Computed properties of NbTaW (Imma)

NbTaW was built from NbV2 (Fd-3m; itself a constructed crystal) by replacing 50% of the V by Ta in an ordered pattern, then replacing V by W.

How was it computed?
r2SCAN: meta-GGA DFT (our DFT code), gave the structure
HSE06: hybrid DFT (our DFT code), relaxed for itself
PBEsol: plane-wave DFT (our DFT code), relaxed for itself
MACE-MPA-0: machine-learned potential, relaxed for itself

Computing times, on virtual CPUs of a shared Intel Xeon server
Method | k-points | One run
r2SCAN (our DFT code) | 9×9×9 | 3.6 min on 1 CPU
PBEsol (our DFT code) | 9×9×9 | 2.1 min on 1 CPU
MS0 (VASP) | 9×9×9 | not given
r2SCAN+rVV10 (our DFT code) | 9×9×9 | 1.9 min on 1 CPU
HSE06 (our DFT code) | 7×7×7 | 3.1 min on 4 CPUs
MACE-MPA-0 | n/a | under 1 s on 1 CPU
PBEsol+DMFT (w2dynamics) | 8×8×8 | not given
One run is the wall time to compute the 6-atom cell from scratch, at fixed geometry with those k-points, plus any analysis of its bands, orbitals and charges, which differs between methods. DMFT's k-points and times are for primitive cells, which can have fewer atoms, and one run covers its bands and all the iterations of its loop.

HSE06 tends to make a metal's bands too wide and its moments too large, so a GGA is often nearer to measurement. The density of states is a broadened average over interpolated bands, and can be 20% or more from the value at the Fermi level itself.

Where are the atoms?
The crystal is orthorhombic, Imma (No. 74), with a = 5.284 Å, b = 5.451 Å, c = 7.559 Å. Its sites are Ta 4a (0, 0, 0); W 4d (1/4, 1/4, 3/4); Nb 4e (0, 1/4, 0.377).

What does the calculation predict?
Property | r2SCAN | HSE06 | PBEsol | MACE-MPA-0
Formation energy (eV/atom) | 0.046 | 0.026 | 0.076 | 0.130
Volume per atom (Å³) | 18.14 | 18.05 | 17.81 | 18.07
Bulk modulus (GPa) | n/a | n/a | 226 | 220
Density of states at E_F (states/eV per atom) | 0.39 | 0.32 | 0.42 | n/a
Shear modulus (GPa) | n/a | n/a | 90 | 64
Debye temperature from elasticity (K) | n/a | n/a | 321 | 272
Highest phonon at Γ (cm⁻¹) | 286 | 293 | 291 | 182

It has no band gap in r2SCAN, and the states at the Fermi level are mainly Nb d, Ta d and W d. It has none in HSE06 either. Dynamical mean-field theory (PBEsol+DMFT in w2dynamics; U = 3 eV and J = 0.48 eV on Nb d) describes the paramagnet at 600 K. Such results depend on U and J. The paramagnet is a Fermi liquid. It has a mass enhancement of 1.0 and no large unscreened d moment.

What is known of its stability?
At 0 K, r2SCAN finds no imaginary vibration at the zone centre. In r2SCAN it is unstable against its elements.